Relaxed crystal structures

Sb2O2(SO4) (P21212), relaxed in r2SCAN+D4:
{"group": "P2_12_12", "cell": {"a": 5.013, "b": 10.877, "c": 4.992}, "sites": [["Sb", "4c", 0.1381, 0.3138, 0.204], ["S", "2a", 0, 0, 0.1899], ["O", "4c", -0.0052, 0.2506, 0.8663], ["O", "4c", 0.0456, 0.1084, 0.3606], ["O", "4c", 0.2375, 0.9813, 0.0152]]}

Y2O2(SO4) (C2/c), relaxed in r2SCAN+D4:
{"group": "C2/c", "cell": {"a": 13.335, "b": 4.143, "c": 7.996, "beta": 107.99}, "sites": [["Y", "8f", 0.1716, 0.4906, 0.0847], ["S", "4e", 0, 0.055, 0.25], ["O", "8f", 0.2451, 0.9805, 0.1229], ["O", "8f", 0.9997, 0.2676, 0.1], ["O", "8f", 0.0952, 0.8546, 0.2985]]}

Sb2O2(SO4) (C2), relaxed in r2SCAN+D4:
{"group": "C2", "cell": {"a": 12.244, "b": 4.563, "c": 5.452, "beta": 114.24}, "sites": [["Sb", "4c", 0.2056, 0.25, 0.7535], ["S", "2a", 0, 0.0067, 0], ["O", "4c", 0.2899, 0.1627, 0.1399], ["O", "4c", 0.0426, 0.2001, 0.8372], ["O", "4c", 0.0975, 0.8233, 0.189]]}

As2SO6 (C2), relaxed in r2SCAN+D4:
{"group": "C2", "cell": {"a": 12.138, "b": 4.508, "c": 5.004, "beta": 111.96}, "sites": [["As", "4c", 0.1969, 0.25, 0.7726], ["S", "2a", 0, 0.0034, 0], ["O", "4c", 0.2857, 0.1288, 0.1295], ["O", "4c", 0.0503, 0.2183, 0.8379], ["O", "4c", 0.0928, 0.8329, 0.2115]]}

Sb2O2(SO4) (C2/c), relaxed in r2SCAN+D4:
{"group": "C2/c", "cell": {"a": 12.299, "b": 4.624, "c": 10.554, "beta": 115.65}, "sites": [["Sb", "8f", 0.2019, 0.473, 0.1217], ["S", "4e", 0, 0.2413, 0.25], ["O", "8f", 0.2078, -0.1213, 0.1779], ["O", "8f", 0.0413, 0.433, 0.1656], ["O", "8f", 0.0995, 0.0635, 0.3499]]}

Ti(SeO3)2 (P-3), relaxed in r2SCAN+D4:
{"group": "P-3", "cell": {"a": 5.032, "c": 5.792}, "sites": [["Ti", "1a", 0, 0, 0], ["Se", "2d", "1/3", "2/3", 0.3176], ["O", "6g", 0.2842, 0.3392, 0.1948]]}

ThTi2O6 (C2/m), relaxed in r2SCAN+D4:
{"group": "C2/m", "cell": {"a": 9.825, "b": 3.814, "c": 7.033, "beta": 119.03}, "sites": [["Th", "2a", 0, 0, 0], ["Ti", "4i", 0.8235, 0, 0.3935], ["O", "4i", 0.9768, 0, 0.3124], ["O", "4i", 0.6565, 0, 0.1091], ["O", "4i", 0.2793, 0, 0.4055]]}

Ge(SeO3)2 (Pa-3), relaxed in r2SCAN+D4:
{"group": "Pa-3", "cell": {"a": 7.764}, "sites": [["Ge", "4a", 0, 0, 0], ["Se", "8c", 0.3615, 0.3615, 0.3615], ["O", "24d", 0.085, 0.8498, 0.8293]]}

ZnTa2O6 (P42/mnm), relaxed in r2SCAN+D4:
{"group": "P4_2/mnm", "cell": {"a": 4.729, "c": 9.179}, "sites": [["Zn", "2a", 0, 0, 0], ["Ta", "4e", 0, 0, 0.3321], ["O", "4f", 0.3106, 0.3106, 0], ["O", "8j", 0.2958, 0.2958, 0.3232]]}

Sb2O2(SO4) (C2), relaxed in r2SCAN+D4:
{"group": "C2", "cell": {"a": 12.377, "b": 4.694, "c": 5.182, "beta": 112.2}, "sites": [["Sb", "4c", 0.1959, 0.25, 0.7479], ["S", "2a", 0, 0.9847, 0], ["O", "4c", 0.2584, 0.3556, 0.1449], ["O", "4c", 0.0989, 0.8102, 0.1744], ["O", "4c", 0.0333, 0.1733, 0.8087]]}

Sb2O2(SO4) (C2/c), relaxed in r2SCAN+D4:
{"group": "C2/c", "cell": {"a": 12.425, "b": 4.699, "c": 10.128, "beta": 112.1}, "sites": [["Sb", "8f", 0.1937, 0.4582, 0.122], ["S", "4e", 0, 0.1783, 0.25], ["O", "8f", 0.2575, 0.5644, 0.3245], ["O", "8f", 0.0989, 0.0044, 0.3374], ["O", "8f", 0.0325, 0.3678, 0.1513]]}
